Relaxed point defects in TaRh4Zn3 (P4/mmm)

Each is one defect in a periodic cell, named by the atoms that it adds and removes. Nearby atoms may have rearranged, and its site needn't be the most stable one. Unless it was free, the lattice is the bulk crystal's, which may come from another functional.

One interstitial Be atom (BeRh32Ta8Zn24), relaxed in r2SCAN with the lattice free:
65
Lattice="8.5421 0 6.159 8.5421 0 -6.1591 0 8.5422 -6.159" pbc="T T T"
Rh 8.529 6.428 -10.757
Rh 6.422 8.536 -10.757
Zn 10.669 6.433 -9.255
Zn 6.398 6.404 -9.229
Rh 8.534 6.408 -7.709
Rh 6.402 8.541 -7.709
Rh 10.669 8.48 -7.653
Ta 8.524 4.279 -6.191
Zn 6.398 6.404 -6.159
Zn 14.94 6.404 -6.159
Ta 4.272 8.53 -6.191
Zn 6.414 2.133 -6.134
Ta 4.278 4.285 -6.13
Zn 2.127 6.421 -6.134
Zn 10.669 6.388 -6.134
Ta 8.518 8.524 -6.13
Ta 12.821 8.524 -6.13
Be 10.669 2.133 -4.681
Rh 10.669 0.002 -4.603
Rh 4.279 2.133 -4.597
Rh 8.538 2.133 -4.603
Rh 12.801 2.133 -4.603
Rh 2.127 4.285 -4.597
Rh 6.422 4.273 -4.598
Rh 10.669 4.265 -4.603
Rh 14.917 4.273 -4.598
Rh 4.267 6.428 -4.598
Rh 8.529 6.381 -4.598
Rh 12.809 6.381 -4.598
Rh 6.375 8.536 -4.598
Rh 10.669 8.524 -4.597
Zn 8.545 0.009 -3.056
Zn 12.793 0.009 -3.056
Zn 6.427 2.133 -3.096
Zn 14.912 2.133 -3.096
Zn 4.28 4.286 -3.094
Zn 8.545 4.257 -3.056
Zn 12.793 4.257 -3.056
Zn 17.058 4.286 -3.094
Zn 6.398 6.404 -3.07
Zn 10.669 6.376 -3.096
Zn 8.516 8.523 -3.094
Zn 12.822 8.523 -3.094
Zn 10.669 2.133 -2.64
Rh 4.342 2.133 -1.613
Rh 2.127 4.348 -1.613
Rh 6.402 4.268 -1.55
Rh 14.937 4.268 -1.55
Rh 4.262 6.408 -1.55
Rh 8.534 6.401 -1.55
Rh 12.804 6.401 -1.55
Rh 6.394 8.541 -1.55
Rh 10.669 8.46 -1.613
Rh 8.474 2.133 -1.494
Rh 12.865 2.133 -1.494
Rh 10.669 4.329 -1.494
Zn 2.127 2.133 -0.546
Zn 6.382 2.133 0.025
Ta 4.272 4.279 -0.032
Ta 8.518 4.285 0.029
Ta 8.524 8.53 -0.032
Zn 10.669 2.133 0.051
Rh 8.518 2.133 1.562
Zn 10.669 2.133 3.02
Rh 8.454 2.133 4.546
